Relaxed crystal structures

AlRhO3 (P63/mmc), relaxed in r2SCAN:
{"group": "P6_3/mmc", "cell": {"a": 3.115, "c": 11.758}, "sites": [["Rh", "2a", 0, 0, 0], ["Al", "2c", "1/3", "2/3", 0.25], ["O", "2b", 0, 0, 0.25], ["O", "4f", "1/3", "2/3", 0.0861]]}

AlRhO3 (C2/m), relaxed in r2SCAN:
{"group": "C2/m", "cell": {"a": 12.207, "b": 3.067, "c": 5.766, "beta": 102.09}, "sites": [["Al", "4i", 0.0877, 0, 0.8012], ["Rh", "4i", 0.6571, 0, 0.326], ["O", "4i", 0.1584, 0, 0.1004], ["O", "4i", 0.1716, 0, 0.5767], ["O", "4i", 0.4847, 0, 0.2483]]}

BeGeO3 (Cc), relaxed in r2SCAN:
{"group": "Cc", "cell": {"a": 9.115, "b": 5.29, "c": 4.724, "beta": 89.06}, "sites": [["Ge", "4a", 0.177, 0.1803, 0.28], ["Be", "4a", 0.8473, 0.1482, 0.2855], ["O", "4a", 0.2244, 0.1318, 0.6423], ["O", "4a", 0.8011, 0.1115, 0.6191], ["O", "4a", 1.0016, 0.2472, 0.2076]]}

AlRhO3 (R3m), relaxed in r2SCAN:
{"group": "R3m", "cell": {"a": 3.124, "c": 17.442}, "sites": [["Rh", "3a", 0, 0, 0], ["Al", "3a", 0, 0, 0.5013], ["O", "3a", 0, 0, 0.1686], ["O", "3a", 0, 0, 0.3911], ["O", "3a", 0, 0, 0.6104]]}
